Relaxed surfaces of SrGeTeO6 (P312)

Miller indices refer to the conventional cell with roughly a = 5.1 Å, c = 5.4 Å. A slab's termination, or an adsorbate's site, needn't be the most stable one. Unless it was free, the lattice is the bulk crystal's, which may come from another functional.

A (0001) slab with H added as an adsorbate (4 Ge, 1 H, 24 O, 4 Sr and 4 Te atoms, net moment 1 μB), relaxed in r2SCAN+rVV10 with the first 25 atoms held:
37
Lattice="5.069 0 0 0 8.7798 0 0 0 26.1971" pbc="T T F"
Sr 5.035 8.751 6.874
O 3.042 0.002 8.01
O 3.533 2.666 8.037
O 3.545 6.178 8.003
O 0.938 1.666 8.088
O 0.623 4.354 8.087
O 1.015 7.11 8.067
Ge 5.044 2.959 9.122
Te 5.068 5.818 9.113
Te 2.536 1.5 9.165
Ge 2.558 7.284 9.154
O 4.128 1.67 10.229
O 1.53 2.728 10.232
O 4.418 4.378 10.227
O 1.588 6.062 10.206
O 4.123 7.133 10.205
O 1.949 8.759 10.199
Sr 0.03 0.001 11.848
Sr 2.504 4.391 11.85
O 0.946 1.672 13.491
O 3.48 2.743 13.492
O 0.585 4.369 13.498
O 3.476 6.06 13.468
O 1.005 7.118 13.465
O 3.185 8.768 13.47
Ge 0.006 2.911 14.541
Te 0.01 5.874 14.528
Ge 2.58 7.317 14.52
Te 2.57 1.503 14.62
O 1.521 2.891 15.644
O 1.638 5.961 15.555
O 4.134 7.153 15.609
O 4.49 4.451 15.671
O 4.181 1.848 15.764
H 0.821 8.416 15.801
O 1.796 8.459 15.827
Sr 2.593 4.388 16.919

A (0001) slab (4 Ge, 24 O, 4 Sr and 4 Te atoms), relaxed in r2SCAN+rVV10 with the first 25 atoms held:
36
Lattice="5.069 0 0 0 8.7798 0 0 0 26.1971" pbc="T T F"
Sr 5.035 8.751 6.874
O 3.042 0.002 8.01
O 3.533 2.666 8.037
O 3.545 6.178 8.003
O 0.938 1.666 8.088
O 0.623 4.354 8.087
O 1.015 7.11 8.067
Ge 5.044 2.959 9.122
Te 5.068 5.818 9.113
Te 2.536 1.5 9.165
Ge 2.558 7.284 9.154
O 4.128 1.67 10.229
O 1.53 2.728 10.232
O 4.418 4.378 10.227
O 1.588 6.062 10.206
O 4.123 7.133 10.205
O 1.949 8.759 10.199
Sr 0.03 0.001 11.848
Sr 2.504 4.391 11.85
O 0.946 1.672 13.491
O 3.48 2.743 13.492
O 0.585 4.369 13.498
O 3.476 6.06 13.468
O 1.005 7.118 13.465
O 3.185 8.768 13.47
Ge 5.044 2.894 14.542
Te 5.068 5.89 14.532
Te 2.535 1.427 14.584
Ge 2.56 7.348 14.574
O 1.518 2.719 15.631
O 1.596 6.055 15.609
O 1.911 8.743 15.61
O 4.056 1.79 15.695
O 4.562 4.392 15.688
O 4.07 7.054 15.661
Sr 2.569 4.359 16.821

A (0001) slab (4 Ge, 24 O, 4 Sr and 4 Te atoms), relaxed in HSE06+D4 with the first 25 atoms held:
36
Lattice="5.069 0 0 0 8.7798 0 0 0 26.1971" pbc="T T F"
Sr 5.035 8.751 6.874
O 3.042 0.002 8.01
O 3.533 2.666 8.037
O 3.545 6.178 8.003
O 0.938 1.666 8.088
O 0.623 4.354 8.087
O 1.015 7.11 8.067
Ge 5.044 2.959 9.122
Te 5.068 5.818 9.113
Te 2.536 1.5 9.165
Ge 2.558 7.284 9.154
O 4.128 1.67 10.229
O 1.53 2.728 10.232
O 4.418 4.378 10.227
O 1.588 6.062 10.206
O 4.123 7.133 10.205
O 1.949 8.759 10.199
Sr 0.03 0.001 11.848
Sr 2.504 4.391 11.85
O 0.946 1.672 13.491
O 3.48 2.743 13.492
O 0.585 4.369 13.498
O 3.476 6.06 13.468
O 1.005 7.118 13.465
O 3.185 8.768 13.47
Ge 5.045 2.893 14.534
Te 5.067 5.889 14.517
Te 2.536 1.429 14.568
Ge 2.56 7.349 14.567
O 1.524 2.717 15.61
O 1.587 6.056 15.59
O 4.071 7.045 15.638
O 1.923 8.75 15.59
O 4.053 1.79 15.669
O 4.559 4.396 15.664
Sr 2.568 4.365 16.785

A (0001) slab with H added as an adsorbate (4 Ge, 1 H, 24 O, 4 Sr and 4 Te atoms, net moment 1 μB), relaxed in HSE06+D4 with the first 25 atoms held:
37
Lattice="5.069 0 0 0 8.7798 0 0 0 26.1971" pbc="T T F"
Sr 5.035 8.751 6.874
O 3.042 0.002 8.01
O 3.533 2.666 8.037
O 3.545 6.178 8.003
O 0.938 1.666 8.088
O 0.623 4.354 8.087
O 1.015 7.11 8.067
Ge 5.044 2.959 9.122
Te 5.068 5.818 9.113
Te 2.536 1.5 9.165
Ge 2.558 7.284 9.154
O 4.128 1.67 10.229
O 1.53 2.728 10.232
O 4.418 4.378 10.227
O 1.588 6.062 10.206
O 4.123 7.133 10.205
O 1.949 8.759 10.199
Sr 0.03 0.001 11.848
Sr 2.504 4.391 11.85
O 0.946 1.672 13.491
O 3.48 2.743 13.492
O 0.585 4.369 13.498
O 3.476 6.06 13.468
O 1.005 7.118 13.465
O 3.185 8.768 13.47
Ge 0.003 2.914 14.535
Te 0.012 5.875 14.513
Ge 2.584 7.316 14.513
Te 2.567 1.505 14.603
O 1.633 5.96 15.535
O 1.518 2.88 15.625
O 4.492 4.46 15.647
O 4.143 7.144 15.586
O 4.161 1.868 15.748
H 0.839 8.386 15.811
O 1.808 8.458 15.809
Sr 2.596 4.379 16.876
